Relaxed structures: Pm-3m TiRu(110) on Fm-3m NaF(100)

3 cells of TiRu(110) on 4 of NaF(100), with [001] along [011]; the film is strained by +4.9% and −1.1% in the plane and −0.3% along its normal. The learned potential PET-MAD placed the film on the substrate, for up to three pairs of terminations. DFT then relaxed up to 6 Å on each side of the interface, with the rest of the substrate held and the rest of the film rigid, and the same atoms of each slab alone.

The interface (32 F, 32 Na, 18 Ru and 18 Ti atoms), relaxed in r2SCAN+rVV10:
100
Lattice="3.2144 0 0 0 12.8575 0 0 0 43.2" pbc="T T F"
Na 1.608 1.605 6.819
F 0.002 3.213 6.783
Na 1.608 4.819 6.819
F 0.002 6.427 6.783
Na 1.608 8.033 6.819
F 0.002 9.641 6.783
Na 1.608 11.248 6.819
F 0.002 12.856 6.783
Na 0.006 0.003 9.093
F 1.615 1.611 9.099
Na 0.006 3.217 9.093
F 1.615 4.825 9.099
Na 0.006 6.432 9.093
F 1.615 8.04 9.099
Na 0.006 9.646 9.093
F 1.615 11.254 9.099
F 0 0 11.388
Na 1.607 1.607 11.388
F 0 3.214 11.388
Na 1.607 4.822 11.388
F 0 6.429 11.388
Na 1.607 8.036 11.388
F 0 9.643 11.388
Na 1.607 11.25 11.388
Na 0 0 13.661
F 1.607 1.607 13.661
Na 0 3.214 13.661
F 1.607 4.822 13.661
Na 0 6.429 13.661
F 1.607 8.036 13.661
Na 0 9.643 13.661
F 1.607 11.25 13.661
F 0 0 15.933
Na 1.607 1.607 15.933
F 0 3.214 15.933
Na 1.607 4.822 15.933
F 0 6.429 15.933
Na 1.607 8.036 15.933
F 0 9.643 15.933
Na 1.607 11.25 15.933
F 1.606 1.574 18.171
Na 3.213 3.214 18.167
F 1.606 4.854 18.171
Na 3.213 6.447 18.237
Na 3.213 12.838 18.237
F 1.605 8.072 18.288
Na 3.213 9.643 18.268
F 1.605 11.214 18.289
Na 1.604 1.623 20.421
F 3.212 3.214 20.352
Na 1.604 4.805 20.42
F 3.211 6.491 20.539
F 3.211 12.794 20.54
Na 1.604 8.017 20.631
Na 1.604 11.268 20.632
F 3.211 9.643 20.823
F 1.603 1.679 22.557
F 1.603 4.748 22.556
Na 3.21 3.214 22.703
Na 3.21 0.233 22.9
Na 3.21 6.194 22.899
Na 3.21 9.641 23.13
F 1.603 7.856 23.353
F 1.603 11.428 23.354
Ti 1.603 7.522 25.516
Ti 1.603 11.76 25.516
Ti 1.603 3.212 25.778
Ru 3.21 1.042 25.867
Ru 3.21 5.382 25.867
Ru 3.21 9.641 25.945
Ti 1.603 1.014 27.794
Ti 1.602 5.41 27.794
Ti 1.603 9.641 27.819
Ru 3.21 3.212 27.865
Ru 3.21 7.499 27.867
Ru 3.21 11.783 27.867
Ru 3.21 1.069 29.983
Ti 1.603 3.212 29.955
Ru 3.21 5.355 29.983
Ti 1.603 7.501 29.962
Ru 3.21 9.641 29.992
Ti 1.603 11.782 29.962
Ti 1.6 1.07 32.106
Ru 3.211 3.212 32.086
Ti 1.6 5.356 32.106
Ru 3.211 7.498 32.086
Ti 1.6 9.641 32.106
Ru 3.211 11.784 32.086
Ru 3.212 1.069 34.239
Ru 3.212 5.355 34.239
Ru 3.212 9.641 34.239
Ti 1.609 3.212 34.311
Ti 1.609 7.498 34.311
Ti 1.609 11.784 34.311
Ru 0.006 3.212 36.268
Ru 0.006 7.498 36.268
Ru 0.006 11.784 36.268
Ti 1.609 1.071 36.408
Ti 1.609 5.356 36.408
Ti 1.609 9.642 36.408

The strained slab of Pm-3m TiRu(110) alone (18 Ru and 18 Ti atoms), relaxed in r2SCAN+rVV10:
36
Lattice="3.2144 0 0 0 12.8575 0 0 0 24" pbc="T T F"
Ti 1.604 3.213 6.661
Ti 1.604 7.498 6.661
Ti 1.604 11.784 6.661
Ru 3.21 1.071 6.819
Ru 3.211 5.354 6.819
Ru 3.211 9.642 6.819
Ti 1.604 1.07 8.764
Ru 3.211 3.213 8.822
Ti 1.604 5.356 8.764
Ru 3.211 7.498 8.821
Ti 1.604 9.642 8.764
Ru 3.211 11.785 8.822
Ru 3.211 1.07 10.945
Ti 1.604 3.213 10.937
Ru 3.211 5.356 10.945
Ti 1.604 7.499 10.937
Ru 3.211 9.642 10.945
Ti 1.604 11.784 10.937
Ti 1.6 1.07 13.076
Ru 3.212 3.213 13.056
Ti 1.6 5.356 13.076
Ru 3.212 7.498 13.056
Ti 1.6 9.642 13.076
Ru 3.212 11.784 13.056
Ru 3.213 1.069 15.209
Ru 3.213 5.355 15.209
Ru 3.213 9.641 15.209
Ti 1.609 3.213 15.281
Ti 1.609 7.499 15.281
Ti 1.609 11.785 15.281
Ru 0.006 3.213 17.237
Ru 0.006 7.499 17.237
Ru 0.006 11.785 17.237
Ti 1.61 1.071 17.378
Ti 1.61 5.357 17.378
Ti 1.61 9.643 17.378
